Relaxed structures from a DFT study of Cr on Ir's site at the 1/2⟨110⟩ edge dislocation in Ir (Fm-3m)

They can include metastable forms and reference structures, such as a clean host or a free molecule. Learned potentials proposed many of the starting structures, and made any amorphous part.

The defect in the dipole's cell (CrIr743), relaxed in PBEsol with the first 502 atoms held:
744
Lattice="42.242 0 0 0.0701 26.5451 2.3458 0 0 9.383" pbc="T T T"
Ir 19.674 1.133 0.743
Ir 2.668 1.22 0.73
Ir 16.853 1.278 0.72
Ir 5.489 1.352 0.706
Ir 8.315 1.439 0.677
Ir 11.181 1.449 0.669
Ir 14.026 1.4 0.69
Ir 28.224 7.383 0.734
Ir 25.526 7.457 0.736
Ir 22.84 7.565 0.741
Ir 41.702 7.654 0.747
Ir 30.897 0.72 0.81
Ir 33.708 0.748 0.805
Ir 28.086 0.762 0.802
Ir 36.507 0.834 0.788
Ir 25.286 0.861 0.784
Ir 22.484 0.992 0.763
Ir 39.303 0.955 0.769
Ir 42.103 1.085 0.75
Ir 20.177 7.7 0.76
Ir 2.107 7.796 0.775
Ir 17.555 7.863 0.803
Ir 4.707 7.96 0.83
Ir 7.276 8.044 0.896
Ir 9.841 8.022 0.949
Ir 12.414 8.031 0.931
Ir 14.977 8.009 0.867
Ir 6.8 3.602 1.431
Ir 9.733 3.622 1.377
Ir 12.665 3.618 1.392
Ir 26.747 3.003 1.547
Ir 23.969 3.109 1.533
Ir 37.836 3.08 1.538
Ir 21.181 3.238 1.515
Ir 40.616 3.198 1.523
Ir 1.162 3.329 1.503
Ir 18.383 3.382 1.49
Ir 3.962 3.468 1.474
Ir 15.565 3.534 1.456
Ir 24.257 9.728 1.515
Ir 21.604 9.854 1.529
Ir 21.813 16.566 1.547
Ir 29.52 2.937 1.554
Ir 32.292 2.931 1.555
Ir 35.063 2.984 1.55
Ir 18.97 10.005 1.554
Ir 3.313 10.1 1.57
Ir 5.931 10.223 1.606
Ir 13.737 10.248 1.623
Ir 16.351 10.158 1.589
Ir 8.541 10.271 1.633
Ir 11.137 10.272 1.638
Ir 19.172 16.71 1.567
Ir 16.514 16.827 1.579
Ir 5.818 16.881 1.584
Ir 8.494 16.936 1.588
Ir 11.169 16.945 1.59
Ir 13.844 16.908 1.586
Ir 8.284 5.759 2.011
Ir 11.192 5.761 1.983
Ir 14.15 5.728 2.069
Ir 17.116 5.632 2.23
Ir 5.264 5.703 2.182
Ir 30.916 5.138 2.314
Ir 25.435 5.249 2.306
Ir 28.178 5.171 2.312
Ir 33.652 5.159 2.313
Ir 36.393 5.227 2.308
Ir 39.138 5.327 2.3
Ir 22.684 5.359 2.296
Ir 41.892 5.447 2.288
Ir 19.923 5.49 2.277
Ir 2.424 5.579 2.26
Ir 22.99 12.017 2.301
Ir 20.355 12.164 2.323
Ir 23.235 18.714 2.306
Ir 20.597 18.867 2.339
Ir 21.048 25.434 2.341
Ir 40.864 25.39 2.347
Ir 1.424 25.523 2.329
Ir 4.221 25.648 2.309
Ir 18.241 25.573 2.321
Ir 7.017 25.749 2.291
Ir 15.44 25.696 2.301
Ir 9.823 25.798 2.282
Ir 12.638 25.779 2.285
Ir 17.726 12.317 2.352
Ir 4.569 12.395 2.368
Ir 15.094 12.433 2.383
Ir 7.204 12.476 2.398
Ir 9.835 12.503 2.415
Ir 12.462 12.49 2.409
Ir 17.926 18.993 2.353
Ir 4.428 19.056 2.357
Ir 7.128 19.131 2.358
Ir 15.235 19.091 2.356
Ir 9.832 19.166 2.358
Ir 12.534 19.152 2.358
Ir 26.69 25.154 2.39
Ir 23.864 25.29 2.364
Ir 6.901 1.404 3.036
Ir 12.611 1.437 3.022
Ir 9.741 1.451 3.015
Ir 26.686 0.806 3.139
Ir 35.109 0.785 3.143
Ir 23.885 0.924 3.119
Ir 37.904 0.892 3.124
Ir 40.702 1.019 3.105
Ir 21.08 1.062 3.099
Ir 1.263 1.153 3.086
Ir 18.266 1.205 3.077
Ir 4.078 1.289 3.065
Ir 15.44 1.345 3.052
Ir 26.874 7.415 3.08
Ir 24.181 7.507 3.083
Ir 21.505 7.63 3.094
Ir 0.788 7.722 3.104
Ir 18.86 7.777 3.123
Ir 3.413 7.877 3.145
Ir 21.742 14.33 3.109
Ir 19.109 14.479 3.132
Ir 16.465 14.604 3.149
Ir 19.435 21.139 3.143
Ir 2.979 21.211 3.135
Ir 5.723 21.307 3.128
Ir 13.938 21.339 3.125
Ir 16.682 21.254 3.132
Ir 8.463 21.368 3.123
Ir 11.2 21.38 3.123
Ir 29.49 0.733 3.153
Ir 32.305 0.725 3.155
Ir 16.264 7.949 3.179
Ir 5.994 8.019 3.209
Ir 13.695 8.034 3.247
Ir 5.849 14.661 3.157
Ir 8.505 14.715 3.168
Ir 11.159 14.723 3.171
Ir 13.813 14.687 3.163
Ir 25.017 20.865 3.222
Ir 22.2 21.005 3.166
Ir 8.557 8.041 3.273
Ir 11.129 8.018 3.297
Ir 8.262 3.624 3.741
Ir 11.193 3.619 3.722
Ir 19.783 3.308 3.849
Ir 2.56 3.398 3.836
Ir 5.374 3.54 3.803
Ir 16.979 3.456 3.82
Ir 14.134 3.597 3.773
Ir 30.906 2.926 3.9
Ir 28.134 2.964 3.897
Ir 33.677 2.951 3.899
Ir 36.449 3.028 3.89
Ir 25.36 3.052 3.886
Ir 39.225 3.137 3.877
Ir 22.576 3.172 3.871
Ir 42.009 3.262 3.859
Ir 25.59 9.676 3.856
Ir 22.928 9.787 3.867
Ir 20.285 9.927 3.886
Ir 2.001 10.024 3.9
Ir 17.659 10.085 3.916
Ir 4.623 10.17 3.934
Ir 23.126 16.487 3.878
Ir 20.495 16.641 3.904
Ir 4.482 16.838 3.927
Ir 17.845 16.773 3.92
Ir 7.156 16.914 3.933
Ir 9.832 16.946 3.935
Ir 12.507 16.933 3.934
Ir 15.18 16.873 3.929
Ir 1.507 23.342 3.911
Ir 20.944 23.258 3.926
Ir 18.154 23.39 3.906
Ir 4.286 23.459 3.897
Ir 7.058 23.548 3.886
Ir 15.374 23.501 3.892
Ir 9.83 23.593 3.882
Ir 12.601 23.575 3.884
Ir 15.043 10.213 3.953
Ir 7.238 10.257 3.968
Ir 9.84 10.274 3.984
Ir 12.435 10.265 3.979
Ir 23.743 23.113 3.952
Ir 9.744 5.763 4.33
Ir 6.777 5.737 4.43
Ir 12.648 5.752 4.35
Ir 15.676 5.691 4.517
Ir 24.061 5.301 4.647
Ir 37.765 5.274 4.65
Ir 21.305 5.423 4.634
Ir 40.514 5.385 4.641
Ir 1.031 5.513 4.623
Ir 3.833 5.646 4.58
Ir 18.526 5.561 4.604
Ir 24.311 11.953 4.638
Ir 5.619 25.703 4.646
Ir 14.04 25.745 4.637
Ir 8.418 25.781 4.63
Ir 11.232 25.798 4.628
Ir 29.547 5.148 4.66
Ir 32.284 5.142 4.66
Ir 26.807 5.205 4.655
Ir 35.022 5.188 4.657
Ir 21.671 12.089 4.657
Ir 19.04 12.241 4.683
Ir 3.253 12.332 4.699
Ir 5.886 12.443 4.729
Ir 16.41 12.382 4.713
Ir 13.778 12.468 4.744
Ir 21.922 18.794 4.672
Ir 19.265 18.933 4.693
Ir 16.582 19.046 4.701
Ir 5.777 19.098 4.703
Ir 13.885 19.127 4.703
Ir 8.48 19.154 4.704
Ir 11.183 19.165 4.704
Ir 25.277 25.217 4.721
Ir 22.454 25.363 4.698
Ir 19.644 25.504 4.677
Ir 42.266 25.457 4.684
Ir 2.823 25.587 4.665
Ir 16.84 25.638 4.656
Ir 8.52 12.495 4.755
Ir 11.148 12.501 4.761
Ir 28.104 25.104 4.752
Ir 19.675 1.132 5.434
Ir 42.103 1.085 5.442
Ir 2.668 1.22 5.422
Ir 16.853 1.279 5.411
Ir 5.489 1.353 5.398
Ir 8.315 1.439 5.369
Ir 11.181 1.449 5.36
Ir 14.027 1.4 5.381
Ir 28.224 7.383 5.425
Ir 25.526 7.457 5.427
Ir 22.84 7.565 5.433
Ir 41.702 7.653 5.439
Ir 23.057 14.252 5.441
Ir 30.897 0.719 5.501
Ir 33.708 0.748 5.496
Ir 28.086 0.762 5.494
Ir 36.507 0.834 5.479
Ir 25.286 0.861 5.475
Ir 22.484 0.992 5.455
Ir 39.303 0.955 5.46
Ir 20.177 7.7 5.451
Ir 2.107 7.796 5.467
Ir 17.555 7.863 5.494
Ir 4.706 7.96 5.521
Ir 20.427 14.406 5.467
Ir 17.789 14.546 5.487
Ir 4.521 14.617 5.497
Ir 7.177 14.694 5.509
Ir 9.832 14.725 5.517
Ir 12.485 14.711 5.514
Ir 15.139 14.652 5.502
Ir 23.603 20.935 5.532
Ir 20.814 21.075 5.497
Ir 18.057 21.2 5.483
Ir 4.352 21.263 5.477
Ir 7.094 21.343 5.471
Ir 15.309 21.3 5.474
Ir 9.832 21.38 5.468
Ir 12.568 21.366 5.469
Ir 7.276 8.044 5.588
Ir 9.841 8.022 5.641
Ir 12.414 8.031 5.622
Ir 14.977 8.009 5.559
Ir 15.564 3.534 6.148
Ir 6.8 3.602 6.122
Ir 9.733 3.622 6.068
Ir 12.665 3.618 6.084
Ir 29.52 2.937 6.245
Ir 32.292 2.931 6.246
Ir 26.747 3.003 6.238
Ir 35.063 2.984 6.241
Ir 23.969 3.109 6.225
Ir 37.836 3.08 6.229
Ir 21.181 3.238 6.207
Ir 40.616 3.198 6.214
Ir 1.162 3.329 6.194
Ir 18.384 3.381 6.181
Ir 3.962 3.468 6.166
Ir 24.257 9.728 6.206
Ir 21.604 9.854 6.221
Ir 18.97 10.005 6.245
Ir 21.813 16.566 6.238
Ir 2.897 23.403 6.249
Ir 16.763 23.449 6.244
Ir 5.673 23.508 6.236
Ir 13.988 23.544 6.232
Ir 8.444 23.577 6.229
Ir 11.215 23.592 6.228
Ir 3.313 10.1 6.262
Ir 5.931 10.223 6.298
Ir 13.737 10.248 6.314
Ir 16.351 10.158 6.28
Ir 8.541 10.271 6.324
Ir 11.137 10.272 6.33
Ir 19.172 16.71 6.259
Ir 16.514 16.827 6.271
Ir 5.818 16.881 6.276
Ir 8.494 16.936 6.28
Ir 11.169 16.945 6.281
Ir 13.844 16.908 6.277
Ir 25.15 23.037 6.315
Ir 22.343 23.187 6.283
Ir 19.548 23.326 6.261
Ir 8.284 5.759 6.702
Ir 11.192 5.761 6.675
Ir 14.15 5.728 6.76
Ir 17.116 5.632 6.922
Ir 5.264 5.703 6.873
Ir 30.916 5.138 7.006
Ir 25.435 5.249 6.998
Ir 28.178 5.17 7.004
Ir 33.652 5.159 7.005
Ir 36.393 5.227 7
Ir 39.138 5.327 6.992
Ir 22.684 5.359 6.987
Ir 41.892 5.447 6.98
Ir 19.923 5.49 6.968
Ir 2.424 5.579 6.952
Ir 22.99 12.017 6.993
Ir 20.355 12.164 7.015
Ir 17.726 12.317 7.043
Ir 23.235 18.714 6.997
Ir 20.597 18.867 7.031
Ir 17.926 18.993 7.044
Ir 4.428 19.056 7.048
Ir 7.128 19.131 7.049
Ir 15.235 19.091 7.048
Ir 9.832 19.166 7.05
Ir 12.534 19.152 7.049
Ir 21.048 25.434 7.033
Ir 40.864 25.39 7.039
Ir 1.424 25.523 7.02
Ir 4.221 25.648 7.001
Ir 18.241 25.573 7.013
Ir 7.017 25.749 6.983
Ir 15.441 25.696 6.992
Ir 9.823 25.798 6.973
Ir 12.638 25.779 6.977
Ir 4.569 12.395 7.059
Ir 15.094 12.433 7.075
Ir 7.204 12.476 7.089
Ir 9.835 12.503 7.106
Ir 12.462 12.49 7.101
Ir 26.691 25.154 7.082
Ir 23.864 25.29 7.055
Ir 15.44 1.345 7.743
Ir 6.901 1.405 7.728
Ir 12.611 1.437 7.714
Ir 9.741 1.451 7.706
Ir 29.49 0.733 7.845
Ir 32.305 0.726 7.846
Ir 26.686 0.806 7.831
Ir 35.109 0.785 7.834
Ir 23.885 0.924 7.811
Ir 37.904 0.892 7.816
Ir 40.702 1.019 7.797
Ir 21.08 1.062 7.791
Ir 1.264 1.153 7.778
Ir 18.266 1.205 7.769
Ir 4.078 1.289 7.756
Ir 26.874 7.415 7.772
Ir 24.181 7.507 7.775
Ir 21.505 7.63 7.786
Ir 0.788 7.722 7.796
Ir 18.86 7.777 7.815
Ir 3.413 7.877 7.837
Ir 21.742 14.33 7.801
Ir 19.109 14.479 7.824
Ir 16.465 14.604 7.841
Ir 5.849 14.661 7.849
Ir 19.435 21.139 7.835
Ir 2.979 21.211 7.827
Ir 5.723 21.307 7.819
Ir 13.938 21.339 7.817
Ir 16.682 21.254 7.824
Ir 8.463 21.368 7.815
Ir 11.2 21.38 7.814
Ir 16.264 7.949 7.87
Ir 5.994 8.019 7.9
Ir 13.695 8.034 7.938
Ir 8.505 14.715 7.86
Ir 11.159 14.723 7.863
Ir 13.813 14.687 7.855
Ir 25.017 20.865 7.913
Ir 22.2 21.005 7.857
Ir 8.558 8.041 7.964
Ir 11.129 8.018 7.988
Ir 8.262 3.625 8.433
Ir 11.194 3.619 8.413
Ir 19.783 3.308 8.541
Ir 2.56 3.398 8.527
Ir 5.374 3.54 8.494
Ir 16.979 3.456 8.511
Ir 14.134 3.597 8.465
Ir 25.59 9.676 8.547
Ir 30.906 2.926 8.592
Ir 28.134 2.964 8.589
Ir 33.677 2.951 8.591
Ir 36.449 3.028 8.582
Ir 25.359 3.052 8.578
Ir 39.225 3.137 8.568
Ir 22.576 3.172 8.562
Ir 42.009 3.262 8.551
Ir 22.928 9.787 8.558
Ir 20.285 9.927 8.577
Ir 2.001 10.024 8.591
Ir 17.659 10.085 8.608
Ir 4.623 10.17 8.625
Ir 15.043 10.213 8.644
Ir 23.126 16.487 8.569
Ir 20.495 16.641 8.596
Ir 4.482 16.838 8.619
Ir 17.845 16.773 8.612
Ir 7.156 16.914 8.624
Ir 9.832 16.946 8.627
Ir 12.507 16.933 8.625
Ir 15.18 16.873 8.62
Ir 23.743 23.113 8.644
Ir 1.507 23.342 8.603
Ir 20.944 23.258 8.617
Ir 18.154 23.39 8.598
Ir 4.286 23.459 8.588
Ir 7.058 23.548 8.577
Ir 15.374 23.501 8.583
Ir 9.83 23.593 8.574
Ir 12.601 23.575 8.575
Ir 7.238 10.257 8.659
Ir 9.84 10.274 8.675
Ir 12.435 10.265 8.671
Ir 9.744 5.764 9.022
Ir 12.648 5.752 9.041
Ir 6.776 5.737 9.122
Ir 15.676 5.691 9.209
Ir 26.807 5.205 9.347
Ir 35.022 5.188 9.348
Ir 24.061 5.301 9.339
Ir 37.765 5.274 9.342
Ir 21.305 5.423 9.326
Ir 40.515 5.385 9.332
Ir 1.031 5.513 9.315
Ir 3.833 5.646 9.271
Ir 18.526 5.561 9.295
Ir 24.311 11.953 9.33
Ir 21.671 12.089 9.349
Ir 16.84 25.638 9.348
Ir 5.619 25.703 9.337
Ir 14.04 25.745 9.329
Ir 8.418 25.781 9.322
Ir 11.232 25.798 9.319
Ir 29.547 5.148 9.351
Ir 32.284 5.142 9.352
Ir 19.04 12.241 9.374
Ir 3.253 12.332 9.39
Ir 5.886 12.443 9.421
Ir 16.41 12.382 9.404
Ir 8.52 12.495 9.446
Ir 13.777 12.468 9.436
Ir 21.922 18.794 9.363
Ir 19.265 18.933 9.385
Ir 16.582 19.046 9.392
Ir 5.777 19.098 9.395
Ir 13.885 19.127 9.395
Ir 8.48 19.154 9.395
Ir 11.183 19.165 9.395
Ir 28.104 25.105 9.444
Ir 25.277 25.217 9.413
Ir 22.454 25.363 9.389
Ir 19.644 25.504 9.369
Ir 42.266 25.457 9.375
Ir 2.823 25.587 9.356
Ir 11.148 12.501 9.452
Ir 23.057 14.252 10.132
Ir 20.427 14.406 10.159
Ir 17.789 14.546 10.179
Ir 4.521 14.617 10.188
Ir 7.177 14.694 10.201
Ir 9.832 14.725 10.209
Ir 12.485 14.711 10.206
Ir 15.139 14.652 10.194
Ir 23.603 20.935 10.224
Ir 20.814 21.075 10.189
Ir 18.057 21.2 10.175
Ir 4.352 21.263 10.168
Ir 7.094 21.343 10.162
Ir 15.309 21.3 10.166
Ir 9.832 21.38 10.16
Ir 12.568 21.366 10.161
Ir 2.897 23.403 10.941
Ir 16.763 23.449 10.936
Ir 5.673 23.508 10.928
Ir 13.988 23.544 10.924
Ir 8.444 23.577 10.92
Ir 11.215 23.592 10.92
Ir 25.15 23.037 11.006
Ir 22.343 23.187 10.975
Ir 19.548 23.326 10.952
Ir 30.927 7.354 0.733
Ir 33.63 7.374 0.732
Ir 36.331 7.436 0.733
Ir 39.025 7.533 0.737
Ir 26.925 9.634 1.507
Ir 29.599 9.583 1.502
Ir 32.274 9.577 1.502
Ir 34.949 9.622 1.505
Ir 37.62 9.699 1.512
Ir 40.282 9.813 1.522
Ir 0.685 9.95 1.541
Ir 32.293 16.242 1.452
Ir 27.058 16.293 1.477
Ir 29.662 16.252 1.453
Cr 34.847 16.298 1.467
Ir 24.441 16.408 1.513
Ir 37.427 16.363 1.506
Ir 40.09 16.521 1.542
Ir 0.485 16.663 1.564
Ir 3.143 16.787 1.577
Ir 30.965 18.502 2.137
Ir 33.535 18.429 2.179
Ir 25.827 18.547 2.247
Ir 28.395 18.485 2.179
Ir 36.082 18.482 2.227
Ir 28.29 11.824 2.271
Ir 30.946 11.798 2.264
Ir 33.6 11.819 2.269
Ir 25.636 11.898 2.284
Ir 36.25 11.882 2.281
Ir 38.901 11.982 2.295
Ir 41.543 12.115 2.314
Ir 1.936 12.261 2.339
Ir 38.672 18.669 2.304
Ir 41.309 18.822 2.338
Ir 1.737 18.95 2.353
Ir 29.524 25.075 2.418
Ir 32.396 25.07 2.42
Ir 35.229 25.131 2.396
Ir 38.051 25.252 2.368
Ir 29.64 14.029 3.022
Ir 32.267 14.021 3.022
Ir 27.006 14.074 3.047
Ir 34.894 14.086 3.022
Ir 29.575 7.363 3.079
Ir 32.278 7.357 3.079
Ir 34.981 7.4 3.078
Ir 37.68 7.48 3.08
Ir 40.366 7.59 3.086
Ir 37.525 14.147 3.072
Ir 24.373 14.179 3.079
Ir 40.158 14.286 3.1
Ir 0.552 14.429 3.125
Ir 3.196 14.561 3.143
Ir 0.225 21.094 3.147
Ir 36.877 20.833 3.238
Ir 39.697 20.962 3.171
Ir 28.015 20.781 3.394
Ir 33.881 20.754 3.402
Ir 30.955 20.758 3.454
Ir 28.261 9.602 3.85
Ir 30.936 9.574 3.846
Ir 33.611 9.591 3.848
Ir 30.962 16.249 3.794
Ir 25.746 16.342 3.842
Ir 28.359 16.266 3.809
Ir 33.568 16.256 3.766
Ir 36.149 16.312 3.805
Ir 36.286 9.653 3.853
Ir 38.953 9.753 3.861
Ir 41.607 9.879 3.876
Ir 38.774 16.445 3.871
Ir 41.41 16.594 3.901
Ir 1.816 16.728 3.918
Ir 40.961 23.212 3.93
Ir 35.333 22.935 3.997
Ir 26.57 22.961 3.988
Ir 38.16 23.071 3.957
Ir 29.485 22.898 4.052
Ir 32.422 22.893 4.054
Ir 29.677 18.493 4.495
Ir 32.25 18.494 4.492
Ir 29.617 11.804 4.612
Ir 32.272 11.801 4.61
Ir 34.925 11.832 4.625
Ir 26.963 11.856 4.623
Ir 37.577 11.924 4.633
Ir 40.225 12.045 4.65
Ir 27.112 18.499 4.558
Ir 34.815 18.472 4.552
Ir 24.536 18.626 4.624
Ir 37.382 18.583 4.62
Ir 0.619 12.188 4.671
Ir 39.987 18.748 4.667
Ir 0.4 18.889 4.693
Ir 3.081 19.006 4.701
Ir 36.64 25.186 4.725
Ir 39.457 25.319 4.702
Ir 30.959 25.067 4.768
Ir 33.816 25.088 4.757
Ir 30.927 7.353 5.424
Ir 33.63 7.373 5.424
Ir 36.332 7.435 5.425
Ir 39.025 7.533 5.427
Ir 28.323 14.044 5.378
Ir 30.953 14.021 5.364
Ir 33.581 14.035 5.373
Ir 25.688 14.119 5.409
Ir 36.21 14.096 5.402
Ir 38.842 14.212 5.432
Ir 41.477 14.358 5.46
Ir 1.873 14.498 5.481
Ir 38.296 20.894 5.54
Ir 41.088 21.029 5.501
Ir 1.603 21.155 5.486
Ir 26.486 20.815 5.643
Ir 35.392 20.787 5.665
Ir 29.5 20.762 5.788
Ir 32.403 20.756 5.79
Ir 32.25 16.248 6.142
Ir 29.659 16.254 6.145
Ir 26.925 9.634 6.198
Ir 29.599 9.583 6.193
Ir 32.274 9.577 6.193
Ir 34.949 9.618 6.196
Ir 37.621 9.7 6.202
Ir 40.283 9.814 6.213
Ir 0.685 9.95 6.232
Ir 27.052 16.294 6.169
Ir 34.856 16.272 6.164
Ir 24.437 16.409 6.206
Ir 37.474 16.372 6.201
Ir 40.095 16.521 6.234
Ir 0.492 16.664 6.256
Ir 3.148 16.787 6.269
Ir 36.755 23.001 6.321
Ir 39.564 23.144 6.289
Ir 0.114 23.279 6.266
Ir 28.012 22.91 6.367
Ir 30.952 22.899 6.406
Ir 33.89 22.895 6.378
Ir 30.963 18.503 6.831
Ir 25.826 18.547 6.938
Ir 28.393 18.485 6.871
Ir 33.533 18.466 6.862
Ir 36.092 18.51 6.935
Ir 28.29 11.824 6.963
Ir 30.944 11.797 6.956
Ir 33.598 11.813 6.965
Ir 25.636 11.898 6.976
Ir 36.253 11.876 6.976
Ir 38.903 11.981 6.987
Ir 41.544 12.115 7.006
Ir 1.936 12.261 7.03
Ir 38.677 18.669 6.995
Ir 41.311 18.821 7.03
Ir 1.738 18.95 7.044
Ir 29.524 25.076 7.109
Ir 32.396 25.069 7.111
Ir 35.229 25.13 7.087
Ir 38.051 25.253 7.06
Ir 29.64 14.028 7.716
Ir 32.266 14.021 7.715
Ir 27.006 14.074 7.738
Ir 34.895 14.059 7.735
Ir 29.577 7.365 7.771
Ir 32.278 7.357 7.77
Ir 34.981 7.401 7.768
Ir 37.68 7.481 7.772
Ir 40.365 7.593 7.778
Ir 37.527 14.146 7.767
Ir 24.373 14.18 7.771
Ir 40.158 14.285 7.794
Ir 0.553 14.429 7.816
Ir 3.196 14.561 7.835
Ir 0.225 21.094 7.838
Ir 36.873 20.828 7.928
Ir 39.699 20.962 7.863
Ir 28.018 20.782 8.088
Ir 30.956 20.756 8.147
Ir 33.861 20.763 8.1
Ir 28.261 9.603 8.541
Ir 30.937 9.575 8.539
Ir 33.612 9.591 8.54
Ir 36.285 9.654 8.545
Ir 30.964 16.246 8.49
Ir 33.567 16.249 8.527
Ir 25.746 16.342 8.532
Ir 28.36 16.265 8.499
Ir 38.952 9.756 8.554
Ir 41.607 9.88 8.568
Ir 36.149 16.306 8.564
Ir 38.775 16.443 8.565
Ir 41.409 16.594 8.591
Ir 1.816 16.728 8.609
Ir 40.961 23.213 8.622
Ir 29.49 22.9 8.745
Ir 32.413 22.9 8.747
Ir 35.333 22.93 8.689
Ir 26.569 22.961 8.679
Ir 38.162 23.073 8.65
Ir 27.113 18.499 9.249
Ir 29.68 18.488 9.191
Ir 32.257 18.497 9.18
Ir 29.617 11.804 9.304
Ir 32.269 11.794 9.302
Ir 34.924 11.845 9.316
Ir 26.962 11.855 9.314
Ir 37.58 11.918 9.325
Ir 40.225 12.046 9.342
Ir 34.82 18.44 9.272
Ir 24.537 18.626 9.315
Ir 37.379 18.586 9.312
Ir 0.62 12.188 9.363
Ir 39.987 18.747 9.363
Ir 0.4 18.888 9.385
Ir 3.081 19.006 9.393
Ir 33.817 25.09 9.448
Ir 36.639 25.186 9.417
Ir 39.458 25.322 9.395
Ir 30.959 25.069 9.462
Ir 28.324 14.043 10.07
Ir 30.956 14.018 10.055
Ir 25.689 14.119 10.101
Ir 33.595 14.066 10.078
Ir 36.199 14.12 10.104
Ir 38.841 14.212 10.124
Ir 41.475 14.357 10.151
Ir 1.872 14.498 10.172
Ir 38.291 20.893 10.233
Ir 41.087 21.029 10.193
Ir 1.603 21.155 10.178
Ir 26.483 20.814 10.332
Ir 35.389 20.779 10.355
Ir 32.405 20.749 10.489
Ir 29.504 20.762 10.479
Ir 36.752 23 11.011
Ir 39.563 23.144 10.98
Ir 0.114 23.279 10.957
Ir 28.011 22.909 11.057
Ir 30.958 22.898 11.101
Ir 33.89 22.894 11.066
